Relaxed point defects in Pb5Zr2Ti3O15 (Pmm2)

Each is one defect in a periodic cell, named by the atoms that it adds and removes. Nearby atoms may have rearranged, and its site needn't be the most stable one. Unless it was free, the lattice is the bulk crystal's, which may come from another functional.

One interstitial Ti atom (O75Pb25Ti16Zr10, charge +4), relaxed in r2SCAN:
126
Lattice="7.9721 0 -4.3555 3.986 0 8.711 3.986 -19.749 0" pbc="T T T"
O 9.911 -15.557 -2.858
O 9.881 -19.746 -2.822
O 11.873 -17.59 -2.821
O 7.95 -13.681 -2.763
O 9.955 -11.769 -2.819
O 7.97 -9.867 -2.754
O 9.955 -7.968 -2.822
O 7.97 -6.035 -2.785
O 7.921 -2.047 -2.844
Zr 9.879 -17.656 -2.509
Zr 5.923 -2.115 -2.484
Ti 9.965 -13.662 -2.401
Ti 9.963 -9.865 -2.379
Ti 5.97 -6.081 -2.407
Ti 9.97 -6.069 -2.421
O 5.993 -13.67 -0.585
O 9.95 -13.693 -0.631
O 5.98 -9.858 -0.605
O 9.98 -9.862 -0.614
O 5.957 -6.045 -0.637
O 9.979 -6.028 -0.644
O 10.088 -1.963 -0.561
O 6.081 -17.634 -0.489
O 9.721 -17.643 -0.516
O 2.18 -2.065 -0.461
O 5.727 -2.045 -0.497
Pb 4.001 -0.211 -0.156
Pb 12.08 -15.458 -0.087
Pb 7.999 -15.438 -0.123
Pb 3.994 -4.339 -0.115
Pb 8.051 -4.294 -0.063
Pb 8.201 -0.111 -0.119
Pb 3.868 -15.495 -0.04
Pb 3.975 -11.731 -0.003
Pb 7.979 -11.709 -0.027
Pb 11.964 -11.711 -0.021
Pb 3.982 -8.021 -0.011
Pb 7.973 -8.002 -0.007
O 12.055 -17.545 1.324
O 8.019 -2.135 1.321
O 10.169 -19.746 1.429
O 9.966 -15.571 1.439
O 5.833 -19.741 1.466
Zr 10.086 -17.697 1.534
O 5.995 -15.573 1.477
O 7.986 -13.676 1.522
O 5.976 -11.768 1.515
O 9.994 -11.772 1.502
O 5.995 -7.966 1.525
O 9.964 -7.961 1.536
O 2.024 -4.164 1.522
O 5.945 -4.166 1.489
O 9.992 -4.166 1.512
Zr 5.872 -17.699 1.599
O 3.982 -13.698 1.583
O 11.977 -13.7 1.558
O 3.985 -9.866 1.597
O 7.983 -9.874 1.592
O 11.965 -9.861 1.586
O 3.986 -6.075 1.562
O 7.978 -6.028 1.56
O 9.837 0.001 1.588
Zr 1.95 -2.107 1.735
Zr 6.037 -2.11 1.719
O 3.998 -1.765 1.693
O 7.986 -17.745 1.856
Zr 13.975 -17.672 1.907
Ti 5.986 -13.693 1.867
Ti 9.956 -13.688 1.872
Ti 5.968 -6.07 1.931
Zr 9.966 -2.09 1.913
Ti 5.979 -9.874 1.959
Ti 9.965 -9.872 1.963
Ti 9.961 -6.07 1.96
O 6.139 -17.71 3.735
O 9.874 -17.709 3.695
O 6.084 -13.724 3.671
O 9.874 -13.718 3.666
O 5.989 -9.868 3.727
O 9.967 -9.88 3.729
O 5.964 -6.03 3.704
O 9.99 -6.024 3.729
Ti 8.012 -17.782 3.752
O 14.032 -17.699 3.846
O 13.95 -13.679 3.754
O 5.906 -1.979 3.775
O 10.011 -2.005 3.868
Pb 4.014 -0.761 3.941
Pb 11.893 -15.509 4.31
Pb 7.979 -15.071 4.29
Pb 7.968 -11.622 4.335
Pb 3.984 -8.007 4.343
Pb 11.95 -8.009 4.349
Pb 4 -4.335 4.299
Pb 11.876 -4.29 4.315
Pb 7.921 -4.242 4.318
Pb 7.882 -0.067 4.271
Pb 11.716 -0.085 4.297
Pb 11.939 -11.728 4.362
Pb 7.949 -7.982 4.355
O 8.01 -17.732 5.668
O 11.906 -17.59 5.652
O 7.944 -2.119 5.695
O 4.006 -2.027 5.818
O 9.939 -15.559 5.896
O 6.052 -15.549 5.889
O 7.98 -13.622 5.918
O 5.972 -11.763 5.894
O 9.969 -11.763 5.903
O 5.984 -7.962 5.893
O 9.964 -7.965 5.883
O 3.99 -6.057 5.934
O 7.965 -6.038 5.93
O 5.974 -4.161 5.875
O 9.949 -4.173 5.865
O 7.971 -9.855 5.96
O 6.153 -0.001 5.99
Zr 10.006 -17.682 6.266
Ti 5.935 -13.652 6.349
Ti 5.965 -9.866 6.345
Ti 9.967 -9.868 6.343
Ti 5.968 -6.068 6.324
Zr 6.009 -2.082 6.28
Ti 10.001 -13.659 6.363
O 5.964 -9.871 8.107
O 5.984 -6.036 8.092

One interstitial Ti atom (O75Pb25Ti16Zr10, charge +3, atomic moments summing to 0.8 μB), loosely relaxed in r2SCAN:
126
Lattice="7.9721 0 -4.3555 3.986 0 8.711 3.986 -19.749 0" pbc="T T T"
O 11.871 -17.618 -2.85
O 9.918 -15.565 -2.85
O 7.923 -2.068 -2.897
O 7.953 -13.677 -2.761
O 9.953 -11.765 -2.819
O 7.969 -9.854 -2.752
O 9.956 -7.965 -2.831
O 7.972 -6.039 -2.788
O 5.916 -0.001 -2.819
Zr 9.877 -17.66 -2.497
Zr 5.932 -2.11 -2.482
Ti 9.938 -13.667 -2.408
Ti 9.956 -9.865 -2.384
Ti 5.968 -6.08 -2.41
Ti 9.97 -6.069 -2.425
O 6.018 -13.685 -0.563
O 9.946 -13.697 -0.635
O 5.985 -9.846 -0.608
O 9.967 -9.842 -0.621
O 5.95 -6.052 -0.642
O 9.981 -6.024 -0.649
O 10.01 -1.999 -0.563
O 9.734 -17.653 -0.51
O 6.076 -17.636 -0.486
O 2.209 -2.07 -0.459
O 5.755 -2.038 -0.496
Pb 3.997 -0.228 -0.152
Pb 8.007 -15.454 -0.083
Pb 12.091 -15.469 -0.099
Pb 3.998 -4.323 -0.111
Pb 8.059 -4.27 -0.06
Pb 8.199 -0.114 -0.106
Pb 3.855 -15.531 -0.048
Pb 3.947 -11.728 -0.02
Pb 7.981 -11.727 -0.02
Pb 11.994 -11.724 -0.044
Pb 3.982 -8.013 -0.015
Pb 7.972 -7.998 -0.013
O 12.06 -17.561 1.324
O 8.019 -2.15 1.334
O 5.961 -15.574 1.495
O 9.987 -15.565 1.455
O 3.954 -13.686 1.536
O 11.989 -13.681 1.52
O 5.967 -11.759 1.485
O 9.989 -11.762 1.482
O 5.992 -7.965 1.524
O 9.962 -7.96 1.531
O 2.021 -4.17 1.508
O 5.942 -4.172 1.485
O 9.976 -4.176 1.513
O 1.857 -0.004 1.471
O 6.175 -0.009 1.454
Zr 5.879 -17.704 1.619
Zr 10.09 -17.704 1.557
O 7.986 -13.69 1.576
O 3.983 -9.862 1.593
O 7.98 -9.871 1.582
O 11.963 -9.85 1.586
O 3.986 -6.076 1.56
O 7.975 -6.033 1.566
O 9.85 -0.008 1.592
Zr 6.044 -2.115 1.744
O 4.001 -1.802 1.698
O 7.988 -17.687 1.836
Ti 5.937 -13.681 1.834
Zr 1.945 -2.112 1.751
Zr 13.982 -17.666 1.893
Ti 10.009 -13.674 1.858
Ti 5.975 -9.872 1.942
Ti 5.971 -6.067 1.932
Zr 9.967 -2.088 1.925
Ti 9.963 -9.874 1.951
Ti 9.956 -6.071 1.965
O 5.948 -13.675 3.637
O 10.02 -13.677 3.649
O 6.12 -17.725 3.73
O 9.904 -17.722 3.689
O 5.998 -9.883 3.714
O 9.953 -9.891 3.72
O 5.961 -6.023 3.705
O 9.989 -6.03 3.732
Ti 8.021 -17.732 3.77
O 14.031 -17.694 3.836
O 13.906 -13.692 3.757
O 5.987 -2.012 3.785
O 9.966 -2.013 3.875
Pb 4.011 -0.762 3.972
Pb 7.976 -14.963 4.16
Pb 11.881 -15.514 4.304
Pb 3.977 -8.001 4.343
Pb 11.95 -8.004 4.347
Pb 3.997 -4.322 4.326
Pb 11.877 -4.271 4.316
Pb 7.916 -4.211 4.323
Pb 7.863 -0.068 4.271
Pb 11.731 -0.058 4.297
Pb 11.919 -11.755 4.355
Pb 7.973 -11.612 4.359
Pb 7.954 -7.976 4.352
O 8.012 -17.721 5.702
O 11.909 -17.61 5.669
O 7.954 -2.124 5.735
O 9.956 -15.552 5.893
O 6.036 -15.538 5.866
O 5.967 -11.755 5.885
O 9.981 -11.764 5.905
O 5.985 -7.962 5.879
O 9.964 -7.967 5.872
O 3.991 -6.057 5.937
O 7.968 -6.049 5.928
O 5.993 -4.17 5.877
O 9.955 -4.176 5.87
O 4.004 -2.115 5.877
O 7.981 -13.592 6.025
O 7.974 -9.856 5.952
O 6.138 -0.008 5.994
Zr 10 -17.677 6.27
Ti 5.965 -13.662 6.35
Ti 5.956 -9.864 6.34
Ti 9.977 -9.869 6.343
Ti 5.976 -6.07 6.321
Zr 6.006 -2.078 6.291
Ti 9.973 -13.676 6.383
O 5.971 -9.859 8.101
O 5.995 -6.044 8.088

One interstitial Pb atom (O75Pb26Ti15Zr10, charge +4), loosely relaxed in r2SCAN:
126
Lattice="7.9721 0 -4.3555 3.986 0 8.711 3.986 -19.749 0" pbc="T T T"
O 12.057 -17.715 -2.983
O 8.071 -2.017 -2.979
O 10.053 -15.553 -2.93
O 9.773 -19.742 -2.753
Zr 10.094 -17.646 -2.769
O 7.977 -13.73 -2.778
O 9.964 -11.771 -2.824
O 7.983 -9.856 -2.753
O 9.986 -7.973 -2.814
O 8.002 -6.086 -2.798
Zr 6.109 -2.086 -2.773
Ti 9.996 -13.676 -2.453
Ti 6.015 -6.058 -2.458
Ti 9.962 -9.873 -2.37
Ti 9.949 -6.086 -2.367
O 5.991 -13.714 -0.66
O 9.972 -13.737 -0.671
O 5.987 -5.997 -0.675
Pb 8.03 -18.415 -0.565
O 6.013 -17.677 -0.566
O 10 -17.591 -0.618
O 5.997 -9.858 -0.612
O 9.962 -9.881 -0.606
O 9.986 -6.053 -0.599
O 2.015 -2.059 -0.573
O 6.007 -2.137 -0.62
Pb 4.029 -1.328 -0.584
O 10.069 -2.011 -0.456
Pb 11.854 -19.733 -0.067
Pb 4.147 -15.432 -0.085
Pb 8.015 -15.222 -0.062
Pb 4.034 -4.513 -0.068
Pb 11.864 -15.51 -0.025
Pb 4.006 -11.721 -0.013
Pb 7.982 -11.674 0.01
Pb 11.948 -11.74 0.018
Pb 3.998 -8.057 0.009
Pb 7.964 -7.987 0.016
Pb 7.877 -4.22 -0.029
O 11.92 -17.589 1.358
O 4.026 -2.173 1.442
O 7.933 -2.139 1.354
O 10.06 -19.737 1.542
O 13.721 -19.738 1.485
O 8.015 -17.556 1.453
O 5.993 -11.762 1.541
O 9.982 -11.775 1.55
O 9.946 -7.973 1.55
O 6.056 -19.741 1.553
O 5.967 -15.552 1.561
O 9.992 -15.551 1.569
O 7.984 -13.656 1.615
O 11.965 -13.689 1.612
O 4.014 -13.648 1.56
O 3.998 -9.872 1.604
O 7.978 -9.874 1.609
O 11.959 -9.86 1.618
O 5.999 -7.959 1.554
O 3.999 -6.077 1.609
O 7.976 -6.038 1.606
O 1.98 -4.179 1.56
O 6.002 -4.178 1.558
O 10.012 -4.152 1.551
Zr 10.011 -17.662 1.945
Zr 6.007 -17.648 1.949
Zr 13.89 -17.647 1.874
Zr 6.02 -2.064 1.931
Zr 9.903 -2.085 1.87
Ti 9.993 -13.66 2.026
Ti 5.964 -13.648 1.993
Ti 5.983 -9.866 1.998
Ti 9.971 -9.866 1.996
Ti 6.008 -6.069 2.022
Ti 9.955 -6.074 1.976
Zr 2.023 -2.084 1.951
O 13.945 -13.674 3.745
O 9.952 -6.056 3.744
O 6.002 -13.679 3.761
O 9.97 -13.67 3.79
O 5.986 -9.873 3.759
O 9.973 -9.863 3.759
O 5.979 -6.056 3.785
O 6.077 -17.717 3.898
O 10.053 -17.715 3.905
O 13.728 -17.731 3.867
O 6.05 -2.017 3.893
O 9.745 -2.003 3.865
Pb 7.643 -19.738 4.264
Pb 12.017 -19.732 4.261
Pb 12.009 -15.455 4.313
Pb 7.857 -15.381 4.286
Pb 11.979 -8.019 4.335
Pb 3.871 -4.361 4.277
Pb 8.032 -4.278 4.308
Pb 12.126 -4.295 4.267
Pb 7.96 -11.707 4.36
Pb 11.971 -11.724 4.354
Pb 3.971 -8.03 4.362
Pb 7.985 -8.013 4.357
O 10.053 -4.18 5.78
O 6.028 -15.578 5.909
O 9.846 -15.563 5.854
O 7.957 -13.636 5.924
O 5.966 -11.759 5.908
O 9.988 -11.762 5.899
O 5.995 -7.967 5.897
O 9.962 -7.96 5.882
O 3.965 -6.098 5.921
O 7.973 -6 5.933
O 5.848 -4.169 5.854
O 10.223 -19.742 6.03
O 7.907 -17.951 5.985
Zr 9.871 -17.635 5.981
O 7.981 -9.871 5.973
Zr 5.878 -2.099 5.963
O 3.919 -1.766 5.991
O 11.971 -17.505 6.074
O 7.98 -2.236 6.065
Ti 5.969 -13.655 6.333
Ti 9.958 -13.665 6.261
Ti 5.984 -9.864 6.344
Ti 9.976 -9.863 6.332
Ti 5.975 -6.065 6.26
O 5.993 -9.859 8.11
O 5.991 -6.017 8.05
Pb 4.435 0.002 8.461

One interstitial Pb atom (O75Pb26Ti15Zr10, charge +2), loosely relaxed in r2SCAN:
126
Lattice="7.9721 0 -4.3555 3.986 0 8.711 3.986 -19.749 0" pbc="T T T"
O 12.021 -17.848 -2.95
O 10.146 -15.633 -2.924
O 10.036 -11.775 -2.911
O 10.016 -7.961 -2.911
O 7.985 -2.06 -2.897
O 8.073 -13.759 -2.76
O 8.007 -9.897 -2.781
O 8.003 -6.086 -2.808
O 6.052 -4.188 -2.838
O 5.895 -0.066 -2.803
Ti 10.172 -13.736 -2.659
Zr 10.04 -17.768 -2.648
Ti 10.121 -9.869 -2.586
Ti 5.981 -6.066 -2.45
Ti 9.977 -6.083 -2.44
Zr 5.992 -2.117 -2.431
O 5.702 -13.727 -0.878
O 10.308 -13.72 -0.851
O 10.069 -9.852 -0.767
O 5.952 -9.834 -0.761
O 6.017 -6.078 -0.67
O 9.99 -6.097 -0.664
O 9.98 -17.719 -0.566
O 6.103 -17.747 -0.528
Pb 8.006 -10.897 -0.472
O 5.969 -2.076 -0.455
O 2.073 -1.994 -0.485
O 10.021 -2.036 -0.45
Pb 8.046 -16.589 -0.405
Pb 7.985 -13.734 -0.353
Pb 4.161 -11.809 -0.162
Pb 4.194 -15.597 -0.13
Pb 4.076 -7.933 -0.096
Pb 3.855 -0.308 -0.121
Pb 11.853 -19.727 -0.009
Pb 11.813 -15.581 -0.01
Pb 11.842 -11.829 0.017
Pb 7.987 -7.712 -0.007
Pb 4.003 -4.169 -0.023
Pb 7.933 -4.124 0.011
O 11.94 -17.688 1.425
O 4.099 -13.681 1.389
O 8.017 -17.792 1.534
O 6.019 -11.806 1.529
O 4.059 -9.844 1.506
O 6.009 -7.951 1.505
O 2.006 -4.177 1.521
O 5.973 -4.183 1.514
O 10.032 -4.183 1.522
O 7.97 -2.207 1.485
O 3.993 -2.103 1.513
O 9.85 -0.04 1.542
O 5.949 -15.6 1.596
O 9.993 -15.574 1.625
O 9.962 -11.822 1.603
O 7.994 -9.824 1.569
O 9.967 -7.977 1.555
O 4.004 -6.052 1.554
O 7.994 -6.025 1.576
O 2.043 -0.056 1.556
O 6.125 -0.027 1.641
O 11.949 -13.712 1.676
O 11.935 -9.856 1.676
Zr 5.99 -17.706 1.92
Zr 13.906 -17.709 1.936
Ti 5.995 -9.893 1.946
Zr 1.988 -2.126 1.946
Zr 5.987 -2.082 1.935
Zr 9.958 -2.115 1.911
Zr 10.002 -17.709 2.001
Ti 9.965 -9.902 2.044
Ti 5.939 -6.061 1.971
Ti 10.005 -6.071 1.989
Ti 5.981 -13.705 2.099
O 7.967 -13.736 2.183
Ti 9.916 -13.718 2.177
O 14.035 -13.716 3.719
O 5.981 -9.873 3.701
O 5.955 -6.055 3.737
O 10.009 -6.026 3.749
O 5.736 -13.692 3.836
O 9.922 -9.871 3.801
O 6.048 -17.803 3.88
O 13.806 -17.788 3.9
O 10.066 -17.748 3.946
O 10.11 -13.718 3.927
O 6.069 -2.101 3.91
O 9.911 -2.059 3.884
Pb 7.796 -11.735 4.236
Pb 8.005 -0.255 4.248
Pb 7.816 -15.689 4.28
Pb 11.983 -7.984 4.335
Pb 7.881 -7.919 4.307
Pb 3.971 -4.239 4.339
Pb 11.965 -4.224 4.332
Pb 7.96 -4.15 4.333
Pb 3.696 -0.067 4.271
Pb 12.003 -15.63 4.38
Pb 12 -11.797 4.379
Pb 3.936 -8.012 4.355
O 7.884 -13.689 5.712
O 9.829 -15.642 5.836
O 9.954 -11.775 5.839
O 9.955 -7.954 5.806
O 7.937 -17.868 5.91
O 6.018 -15.634 5.917
O 5.977 -11.769 5.918
O 7.941 -9.849 5.901
O 5.984 -7.979 5.884
O 3.987 -6.084 5.931
O 7.973 -6.038 5.931
O 5.919 -4.187 5.885
O 7.995 -2.244 5.872
O 3.987 -1.959 5.894
O 11.984 -17.405 6.044
Ti 9.748 -13.739 6.014
O 6.249 -0.056 5.98
Zr 9.936 -17.795 6.106
Ti 9.843 -9.862 6.125
Zr 5.972 -2.107 6.217
Ti 5.888 -13.712 6.303
Ti 5.976 -6.07 6.315
Ti 5.928 -9.882 6.36
O 6.002 -9.85 8.121
O 5.978 -6.04 8.078
Pb 4.084 -0.163 8.656

One interstitial Pb atom (O75Pb26Ti15Zr10, charge +3, atomic moments summing to 0.9 μB), loosely relaxed in r2SCAN:
126
Lattice="7.9721 0 -4.3555 3.986 0 8.711 3.986 -19.749 0" pbc="T T T"
O 12.042 -17.721 -2.99
O 8.057 -2.009 -2.989
O 10.065 -15.551 -2.946
O 7.975 -13.742 -2.789
O 9.956 -11.772 -2.827
O 7.984 -9.852 -2.758
O 9.989 -7.976 -2.823
O 8 -6.101 -2.794
O 9.757 -19.743 -2.698
Zr 10.086 -17.648 -2.733
Zr 6.1 -2.089 -2.736
Ti 9.998 -13.686 -2.463
Ti 6.018 -6.052 -2.469
Ti 9.96 -9.875 -2.375
Ti 9.94 -6.088 -2.364
O 9.968 -13.751 -0.678
O 5.994 -13.721 -0.67
O 5.983 -5.984 -0.683
O 5.951 -17.608 -0.578
O 10.07 -17.507 -0.62
O 5.997 -9.858 -0.615
O 9.959 -9.878 -0.612
O 9.993 -6.064 -0.597
O 6.076 -2.225 -0.622
O 1.959 -2.122 -0.582
Pb 4.037 -1.343 -0.553
Pb 8.033 -18.386 -0.54
O 10.004 -1.998 -0.467
Pb 11.861 -19.735 -0.058
Pb 4.159 -15.471 -0.1
Pb 4.036 -4.511 -0.054
Pb 11.83 -15.566 -0.036
Pb 8.016 -15.218 -0.047
Pb 11.953 -11.752 0.018
Pb 4.001 -11.731 -0.017
Pb 7.981 -11.676 0.01
Pb 3.995 -8.052 0.011
Pb 7.965 -7.975 0.015
Pb 7.845 -4.164 -0.036
O 11.926 -17.59 1.411
O 7.939 -2.14 1.409
O 6.065 -19.74 1.52
O 10.032 -19.737 1.526
O 13.731 -19.738 1.481
O 8.006 -17.492 1.531
O 5.997 -11.759 1.531
O 9.979 -11.773 1.54
O 5.994 -7.961 1.544
O 9.949 -7.976 1.541
O 4.018 -2.237 1.519
O 5.94 -15.543 1.566
O 10.003 -15.543 1.582
O 7.984 -13.659 1.615
O 11.968 -13.674 1.619
O 4.012 -13.634 1.566
O 3.998 -9.874 1.598
O 7.979 -9.871 1.603
O 11.962 -9.862 1.614
O 3.997 -6.071 1.609
O 7.978 -6.053 1.615
O 1.954 -4.187 1.567
O 6.014 -4.185 1.576
O 10.03 -4.15 1.565
Zr 13.903 -17.651 1.877
Zr 5.993 -17.645 1.943
Zr 2.01 -2.086 1.945
Zr 9.915 -2.078 1.875
Zr 10.002 -17.666 1.964
Ti 10.005 -13.658 2.031
Ti 5.955 -13.645 1.995
Ti 5.983 -9.866 1.993
Ti 9.974 -9.865 1.991
Ti 6.016 -6.07 2.025
Ti 9.951 -6.069 1.974
Zr 6.012 -2.059 1.956
O 13.948 -13.653 3.741
O 9.956 -6.078 3.739
O 6.006 -13.666 3.761
O 9.964 -13.66 3.793
O 5.985 -9.873 3.753
O 9.974 -9.858 3.753
O 5.973 -6.068 3.787
O 13.789 -17.757 3.864
O 6.009 -17.732 3.888
O 10.052 -17.742 3.911
O 6.053 -1.99 3.905
O 9.806 -1.979 3.862
Pb 7.646 -19.738 4.24
Pb 12.027 -19.738 4.305
Pb 12.012 -15.504 4.325
Pb 7.856 -15.393 4.287
Pb 11.973 -8.01 4.332
Pb 3.87 -4.346 4.28
Pb 12.138 -4.261 4.251
Pb 8.032 -4.231 4.32
Pb 7.959 -11.712 4.359
Pb 11.974 -11.737 4.351
Pb 3.971 -8.023 4.36
Pb 7.99 -8.002 4.356
O 9.831 -15.561 5.838
O 5.837 -4.171 5.84
O 10.066 -4.184 5.762
O 7.914 -17.946 5.9
O 6.046 -15.579 5.924
O 7.96 -13.63 5.914
O 5.969 -11.756 5.897
O 9.994 -11.761 5.898
O 5.999 -7.969 5.898
O 9.958 -7.961 5.88
O 3.968 -6.103 5.913
O 7.972 -5.99 5.923
O 3.928 -1.769 5.91
Zr 9.884 -17.636 6.011
O 11.972 -17.45 5.992
O 7.985 -9.873 5.971
O 7.984 -2.285 5.988
Zr 5.894 -2.1 6
O 10.237 -19.741 6.088
Ti 9.96 -13.669 6.25
Ti 5.967 -13.66 6.332
Ti 5.988 -9.866 6.342
Ti 9.977 -9.864 6.329
Ti 5.976 -6.062 6.252
O 5.995 -6.012 8.043
O 5.996 -9.864 8.108
Pb 4.433 0.001 8.455

O in place of one Zr atom (O76Pb25Ti15Zr9, charge +2), loosely relaxed in r2SCAN:
125
Lattice="7.9721 0 -4.3555 3.986 0 8.711 3.986 -19.749 0" pbc="T T T"
O 10.118 -15.59 -2.947
O 9.926 -19.71 -2.816
O 11.866 -17.605 -2.829
O 7.972 -13.8 -2.788
O 10.003 -11.834 -2.847
O 7.976 -9.898 -2.805
O 9.944 -7.978 -2.847
O 7.993 -5.996 -2.782
O 7.993 -2.132 -2.759
Zr 5.993 -2.002 -2.486
Zr 9.844 -17.693 -2.418
Ti 9.885 -13.716 -2.415
Ti 9.974 -9.894 -2.444
Ti 5.981 -6.056 -2.418
Ti 9.966 -6.095 -2.41
O 5.202 -17.148 -0.837
O 5.688 -14.034 -0.726
O 9.975 -13.727 -0.66
O 9.95 -9.883 -0.682
O 6.014 -9.833 -0.641
O 9.994 -6.065 -0.647
O 5.957 -6.032 -0.649
O 9.987 -17.8 -0.459
O 5.955 -1.896 -0.471
O 10.054 -1.896 -0.528
O 2.076 -1.99 -0.357
Pb 11.913 -15.552 -0.077
Pb 3.948 -11.904 -0.08
Pb 8.029 -11.749 -0.054
Pb 3.998 -4.375 -0.121
Pb 8.108 -19.698 -0.049
Pb 11.982 -11.748 -0.048
Pb 3.988 -8.045 -0.048
Pb 7.985 -7.998 -0.028
Pb 8.023 -4.197 -0.023
Pb 7.931 -0.135 -0.039
Pb 7.831 -15.815 0.123
Pb 4.286 -15.736 0.5
O 12.068 -17.599 1.282
O 5.912 -19.551 1.399
O 8.105 -17.802 1.4
O 5.952 -11.777 1.424
O 9.999 -11.763 1.443
O 7.997 -2.167 1.446
O 9.991 -15.598 1.523
O 4.03 -13.774 1.5
O 11.975 -13.709 1.493
O 7.991 -9.906 1.531
O 6.028 -7.965 1.51
O 9.953 -7.954 1.54
O 4.003 -6.115 1.521
O 5.895 -4.15 1.509
O 10.02 -4.144 1.477
O 13.876 -19.739 1.592
O 7.995 -13.637 1.577
O 3.989 -9.86 1.555
O 11.966 -9.853 1.574
O 7.976 -5.99 1.557
O 2.146 -4.167 1.588
O 6.284 -0.007 1.597
O 6.079 -15.502 1.66
O 4.003 -1.635 1.656
Zr 2.012 -2.187 1.83
Zr 5.971 -2.108 1.843
Zr 10.063 -17.682 1.857
Zr 13.967 -17.669 1.941
Ti 9.987 -13.678 1.886
Ti 5.967 -9.873 1.902
Ti 9.975 -9.874 1.942
Ti 5.972 -6.069 1.942
Ti 9.959 -6.046 1.946
Zr 9.977 -2.046 1.944
Ti 6.091 -13.606 1.99
O 6.029 -18.374 2.146
O 5.988 -18.607 3.419
O 13.994 -13.736 3.622
O 10.029 -13.598 3.638
O 6.006 -13.567 3.748
O 5.992 -9.884 3.664
O 9.993 -9.913 3.706
O 5.957 -6.049 3.704
O 9.993 -5.982 3.712
O 10.188 -17.786 3.849
O 6.036 -1.911 3.849
O 13.992 -17.699 3.889
O 9.95 -2.134 3.901
Pb 7.857 -15.549 4.129
Pb 3.951 -0.335 4.161
Pb 7.758 -0.16 4.228
Pb 11.97 -15.564 4.289
Pb 11.902 -11.81 4.334
Pb 7.968 -11.726 4.313
Pb 4.006 -7.98 4.341
Pb 11.944 -8.005 4.337
Pb 11.829 -4.156 4.344
Pb 7.952 -7.98 4.361
Pb 4.01 -4.207 4.375
Pb 7.967 -4.126 4.372
O 7.826 -17.716 5.398
O 9.843 -15.548 5.537
O 6.011 -15.616 5.721
O 7.946 -13.668 5.776
O 5.98 -11.756 5.889
O 9.985 -11.822 5.946
O 7.987 -9.857 5.945
O 5.991 -7.959 5.878
O 9.996 -7.957 5.858
O 4 -6.051 5.92
O 7.974 -6.039 5.925
O 5.971 -4.128 5.925
O 9.945 -4.146 5.89
O 7.951 -2.105 5.856
O 4.018 -2.044 5.862
O 10.047 -19.703 6.037
Zr 9.817 -17.624 5.974
O 11.856 -17.339 6.083
Ti 9.834 -13.778 6.231
Ti 5.983 -13.705 6.226
Ti 5.975 -9.88 6.337
Ti 9.975 -9.895 6.315
Ti 5.979 -6.044 6.315
Zr 5.993 -2.035 6.398
O 5.972 -9.874 8.097
O 6.03 -6.022 8.081
Pb 7.904 -19.271 8.644
